Relaxed surfaces of HfGeSe3 (R3m)

Miller indices refer to the conventional cell with roughly a = 3.8 Å, c = 29.4 Å. A slab's termination, or an adsorbate's site, needn't be the most stable one. Unless it was free, the lattice is the bulk crystal's, which may come from another functional.

A (0001) slab (1 Ge, 1 Hf and 3 Se atoms), relaxed in r2SCAN+rVV10 with the first atom held:
5
Lattice="3.7238 0 0 -1.8619 3.2249 0 0 0 22.3326" pbc="T T F"
Se 0 2.15 10.653
Se 0 0 7.504
Hf 1.862 1.075 9.073
Ge 0 0 13.577
Se 1.862 1.075 14.964

A (0001) slab (1 Ge, 1 Hf and 3 Se atoms), relaxed in r2SCAN+rVV10 with the first atom held:
5
Lattice="3.7238 0 0 -1.8619 3.2249 0 0 0 22.6171" pbc="T T F"
Se 0 2.15 11.964
Ge 0 0 7.406
Se 1.862 1.075 8.802
Hf 0 0 13.535
Se 1.862 1.075 15.106
